Relaxed surfaces of Mn2SiCo3 (P63/mmc)

Miller indices refer to the conventional cell with roughly a = 4.7 Å, c = 7.6 Å. A slab's termination, or an adsorbate's site, needn't be the most stable one. Unless it was free, the lattice is the bulk crystal's, which may come from another functional.

A (11-22) slab (36 Co, 24 Mn and 12 Si atoms, net moment 151.1 μB), relaxed in r2SCAN:
72
Lattice="8.1522 0 0 0 8.948 0 0 0 26.2888" pbc="T T F"
Co 1.403 4.931 7.227
Mn 6.792 1.581 7.998
Mn 5.437 5.976 8
Co 3.298 4.247 8.15
Si 8.116 6.571 8.059
Si 4.024 1.983 8.161
Co 7.606 4.271 8.192
Co 4.644 8.712 8.21
Co 0.917 8.795 8.186
Mn 1.387 2.461 8.477
Mn 2.689 6.819 8.505
Co 5.489 3.611 9.09
Co 6.721 8.117 9.052
Mn 2.733 0.349 9.899
Mn 1.356 4.821 9.968
Si 0.002 0.767 10.083
Co 7.437 3.038 10.107
Co 0.687 7.477 10.148
Co 4.744 7.483 10.081
Co 3.393 2.974 10.214
Si 4.084 5.2 10.154
Mn 5.421 1.174 10.402
Mn 6.806 5.666 10.407
Co 1.381 2.369 11.176
Co 2.67 6.837 11.172
Mn 5.436 3.58 11.887
Mn 6.788 8.056 11.871
Co 7.451 1.734 12.149
Co 3.384 1.768 12.121
Co 0.683 6.264 12.113
Si 4.077 8.458 12.144
Si 8.137 3.995 12.155
Co 4.773 6.216 12.164
Mn 2.725 4.414 12.419
Mn 1.356 8.894 12.397
Co 5.479 1.133 13.139
Co 6.749 5.622 13.149
Mn 1.351 2.342 13.87
Mn 2.72 6.809 13.892
Co 7.456 0.54 14.125
Si 4.091 2.76 14.134
Co 4.777 5.021 14.139
Si -0.001 7.245 14.145
Co 3.393 0.491 14.175
Co 0.692 4.987 14.168
Mn 6.792 3.175 14.402
Mn 5.441 7.648 14.418
Co 2.695 4.386 15.113
Co 1.406 8.866 15.117
Mn 5.422 1.089 15.881
Mn 6.807 5.581 15.887
Si 8.145 1.555 16.135
Co 0.683 3.781 16.075
Co 3.389 8.226 16.141
Co 4.791 3.717 16.182
Si 4.074 5.988 16.206
Co 7.485 8.22 16.208
Mn 2.72 1.934 16.321
Mn 1.343 6.406 16.39
Co 6.739 3.144 17.199
Co 5.508 7.586 17.237
Mn 2.689 4.294 17.812
Mn 1.387 8.884 17.784
Co 0.779 2.508 18.139
Co 4.623 2.484 18.097
Si 0.052 4.772 18.128
Co 3.159 6.908 18.103
Co 7.584 6.991 18.078
Si 4.113 0.185 18.229
Mn 6.791 0.779 18.289
Mn 5.436 5.174 18.291
Co 2.673 1.825 19.062

A (10-10) slab (18 Co, 12 Mn and 6 Si atoms, net moment 75.1 μB), relaxed in r2SCAN with the first 12 atoms held:
36
Lattice="4.7067 0 0 0 7.6101 0 0 0 25.8105" pbc="T T F"
Si 2.353 0 11.216
Si 2.353 3.805 11.216
Co 1.145 5.708 11.914
Co 3.562 5.708 11.914
Mn 0 0.49 12.575
Co 2.353 1.903 12.612
Mn 0 3.315 12.575
Mn 2.353 4.295 13.934
Co 0 5.708 13.897
Mn 2.353 7.12 13.934
Co 1.209 1.903 14.594
Co 3.498 1.903 14.594
Si 0 3.824 7.374
Si 0 7.591 7.374
Co 1.213 5.708 7.828
Co 3.494 5.708 7.828
Mn 2.353 0.455 8.479
Co 0 1.903 8.477
Mn 2.353 3.35 8.479
Co 2.353 5.708 9.827
Mn 0 4.302 9.919
Mn 0 7.113 9.919
Co 1.145 1.903 10.481
Co 3.562 1.903 10.481
Si 0 3.818 15.249
Si 0 7.597 15.249
Co 1.205 5.708 16.04
Co 3.502 5.708 16.04
Mn 2.353 0.497 16.671
Co 0 1.903 16.672
Mn 2.353 3.308 16.671
Mn 0 4.278 17.939
Mn 0 7.137 17.939
Co 2.353 5.708 17.976
Co 1.2 1.903 18.544
Co 3.507 1.903 18.544

A (20-21) slab (36 Co, 24 Mn and 12 Si atoms, net moment 150.7 μB), relaxed in r2SCAN with the first 29 atoms held:
72
Lattice="4.7067 0 0 2.3533 15.7566 0 0 0 25.764" pbc="T T F"
Mn 4.707 6.419 10.749
Mn 2.353 2.392 11.077
Co 3.562 15.666 11.097
Co 5.851 15.666 11.097
Co 2.353 7.773 11.15
Si 2.353 13.648 11.279
Co 4.707 3.765 11.407
Mn 4.707 9.147 11.48
Co 3.562 11.629 11.461
Co 5.851 11.629 11.461
Mn 2.353 5.12 11.808
Si 4.707 1.567 12.263
Mn 4.707 13.77 12.718
Mn 2.353 9.743 13.046
Co 1.209 7.26 13.065
Co 3.498 7.26 13.065
Co 2.353 15.124 13.119
Si 4.707 5.242 13.247
Mn 2.353 0.742 13.449
Co 1.209 3.224 13.429
Co 3.498 3.224 13.429
Co 4.707 11.116 13.376
Mn 2.353 12.471 13.777
Si 4.707 8.918 14.232
Mn 2.353 5.364 14.687
Mn 4.707 1.337 15.015
Co 3.498 14.611 15.034
Co 5.915 14.611 15.034
Co 4.707 6.719 15.088
Co 1.12 0.919 7.228
Co 3.587 0.919 7.228
Co 4.707 9.594 7.202
Mn 4.707 3.412 7.281
Si 4.707 14.595 7.341
Co 2.353 4.825 7.496
Co 3.567 12.53 7.555
Co 5.846 12.53 7.555
Mn 2.353 10.215 7.708
Mn 4.707 6.172 7.953
Si 2.353 2.579 8.283
Mn 2.353 14.801 8.681
Co 3.587 8.358 9.025
Co 5.826 8.358 9.025
Co 2.353 0.388 9.184
Mn 4.707 10.83 9.221
Si 2.353 6.383 9.314
Co 2.353 12.174 9.431
Mn 4.707 1.752 9.548
Co 1.168 4.283 9.483
Co 3.539 4.283 9.483
Mn 4.707 13.529 9.835
Si 2.353 9.928 10.336
Si 4.707 12.596 15.208
Co 2.353 2.695 15.344
Mn 2.353 8.08 15.348
Co 3.494 10.566 15.41
Co 5.919 10.566 15.41
Mn 4.707 4.084 15.678
Si 2.353 0.443 16.328
Mn 2.353 12.733 16.604
Co 1.149 6.187 17.044
Co 3.557 6.187 17.044
Mn 4.707 8.661 16.981
Co 4.707 13.951 17.067
Si 2.353 4.204 17.239
Co 1.102 2.188 17.294
Co 3.605 2.188 17.294
Co 2.353 10.098 17.34
Mn 2.353 15.439 17.313
Mn 4.707 11.446 17.584
Si 2.353 7.943 17.934
Mn 4.707 4.264 18.397

A (10-11) slab (18 Co, 12 Mn and 6 Si atoms, net moment 75.6 μB), relaxed in r2SCAN with the first 12 atoms held:
36
Lattice="4.7067 0 0 2.3533 8.633 0 0 0 24.4606" pbc="T T F"
Mn 4.707 0.356 10.733
Co 1.145 2.777 11.28
Co 3.562 2.777 11.28
Si 2.353 4.784 11.563
Co 3.562 6.79 11.847
Co 5.851 6.79 11.847
Mn 2.353 0.579 12.394
Co 4.707 1.841 13.028
Mn 4.707 4.575 12.993
Si 2.353 8.138 13.36
Mn 2.353 3.069 13.727
Co 2.353 5.802 13.692
Mn 2.353 2.229 7.314
Co 3.559 4.674 7.755
Co 5.854 4.674 7.755
Si 4.707 6.746 7.933
Co 1.116 0.122 8.274
Co 3.591 0.122 8.274
Mn 4.707 2.488 8.851
Mn 2.353 6.538 9.309
Co 2.353 3.773 9.417
Si 2.353 1.414 9.79
Mn 4.707 5.009 10.128
Co 4.707 7.726 10.094
Mn 4.707 7.057 14.324
Co 1.209 0.85 14.882
Co 3.497 0.85 14.882
Si 4.707 2.895 15.112
Co 3.483 4.885 15.478
Co 5.93 4.885 15.478
Mn 2.353 7.257 15.995
Mn 2.353 2.674 16.505
Co 4.707 8.567 16.644
Si 4.707 6.322 16.893
Mn 4.707 1.204 17.175
Co 4.707 3.867 17.188

A (11-21) slab (30 Co, 20 Mn and 10 Si atoms, net moment 126.3 μB), relaxed in r2SCAN with the first 24 atoms held:
60
Lattice="8.1522 0 0 4.0761 7.9657 0 0 0 25.1347" pbc="T T F"
Mn 6.794 1.081 10.512
Si 4.076 1.549 10.657
Mn 1.359 2.018 10.802
Co 5.472 3.367 11.219
Co 8.85 7.34 11.25
Co 4.774 7.359 11.189
Mn 9.511 4.716 11.637
Si 4.076 5.185 11.781
Mn 6.794 5.653 11.926
Co 7.454 3.029 12.313
Co 10.833 7.002 12.344
Co 3.378 3.01 12.374
Mn 2.717 0.386 12.761
Si 8.152 0.854 12.906
Mn 5.435 1.323 13.05
Co 8.85 6.664 13.437
Co 1.396 2.672 13.468
Co 4.774 6.645 13.498
Mn 5.435 4.021 13.885
Si 8.152 4.489 14.03
Mn 2.717 4.958 14.175
Co 3.378 2.334 14.561
Co 7.454 2.315 14.622
Co 6.757 6.307 14.592
Mn 9.538 6.055 7.328
Si 4.113 6.523 7.433
Mn 6.799 7.035 7.635
Co 6.772 0.411 7.934
Co 7.245 4.53 7.925
Co 3.557 4.432 7.951
Mn 2.713 1.802 8.354
Si 8.143 2.3 8.375
Mn 5.452 2.68 8.606
Co 0.704 0.147 8.918
Co 4.781 0.123 8.856
Co 9.547 4.035 8.9
Mn 5.426 5.417 9.445
Si 8.201 5.891 9.535
Mn 10.885 6.347 9.727
Co 3.382 3.733 10.038
Co 7.437 3.726 10.121
Co 6.746 7.71 10.131
Mn 10.898 7.668 14.967
Si 4.117 0.172 15.131
Mn 1.352 0.63 15.286
Co 4.764 5.973 15.711
Co 5.491 1.997 15.752
Co 8.835 5.941 15.82
Mn 9.539 3.306 16.117
Si 4.039 3.744 16.328
Mn 6.74 4.236 16.354
Co 3.312 1.536 16.825
Co 7.539 1.721 16.838
Co 10.832 5.591 16.919
Mn 6.8 6.967 17.169
Si 4.038 7.511 17.433
Mn 9.551 7.928 17.376
Co 8.688 4.908 17.797
Co 1.362 1.401 17.905
Co 4.931 5.319 17.905

A (11-23) slab (36 Co, 24 Mn and 12 Si atoms, net moment 151.1 μB), relaxed in r2SCAN with the first 29 atoms held:
72
Lattice="8.1522 0 0 4.0761 10.3806 0 0 0 24.2981" pbc="T T F"
Si 4.076 7.18 10.257
Mn 6.794 7.539 10.59
Co 9.548 4.184 10.688
Co 4.774 9.396 10.665
Co 8.85 9.353 10.712
Mn 6.794 0.83 10.786
Si 4.076 1.189 11.12
Mn 1.359 1.548 11.453
Co 3.378 3.406 11.528
Co 7.454 3.362 11.574
Mn 5.435 5.22 11.649
Co 10.833 8.574 11.551
Si 8.152 5.579 11.982
Mn 2.717 5.938 12.316
Co 5.472 2.584 12.414
Co 4.774 7.752 12.437
Co 8.85 7.796 12.39
Mn 6.794 9.61 12.512
Si 4.076 9.969 12.845
Mn 9.511 10.328 13.178
Co 3.378 1.762 13.3
Co 7.454 1.805 13.253
Co 6.757 6.974 13.276
Mn 9.511 3.619 13.374
Si 4.076 3.978 13.708
Mn 6.794 4.338 14.041
Co 1.396 0.983 14.139
Co 4.774 6.195 14.115
Co 8.85 6.152 14.162
Co 9.562 7.339 7.336
Mn 2.777 0.373 7.351
Co 4.69 2.239 7.364
Co 8.99 2.244 7.357
Mn 6.793 4 7.473
Si 4.06 4.403 7.687
Co 6.777 1.434 8.082
Mn 9.551 4.764 8.076
Co 3.335 6.602 8.132
Co 7.554 6.577 8.16
Mn 5.41 8.342 8.297
Si 8.151 8.804 8.487
Mn 10.843 9.17 8.849
Co 0.678 0.55 8.904
Co 4.784 0.626 8.932
Co 5.491 5.791 8.945
Mn 2.74 2.456 9.07
Si 8.182 2.786 9.396
Mn 5.426 3.143 9.751
Co 7.447 5.02 9.806
Co 3.393 4.966 9.892
Mn 9.518 6.855 9.918
Co 6.736 10.15 9.863
Mn 10.89 8.03 14.24
Si 8.161 8.377 14.603
Co 3.371 0.176 14.901
Mn 5.422 8.704 14.888
Co 2.668 5.374 15.027
Co 7.442 0.141 15.062
Mn 5.466 1.976 15.171
Si 8.161 2.361 15.461
Mn 2.755 2.794 15.675
Co 4.832 4.553 15.836
Co 8.766 4.586 15.813
Mn 6.772 6.415 15.912
Co 9.557 9.766 15.971
Si 4.108 6.748 16.312
Mn 9.526 7.185 16.503
Co 6.768 3.826 16.642
Co 3.605 8.92 16.621
Co 7.24 8.924 16.63
Mn 1.383 0.433 16.664
Si 3.928 0.834 17.029
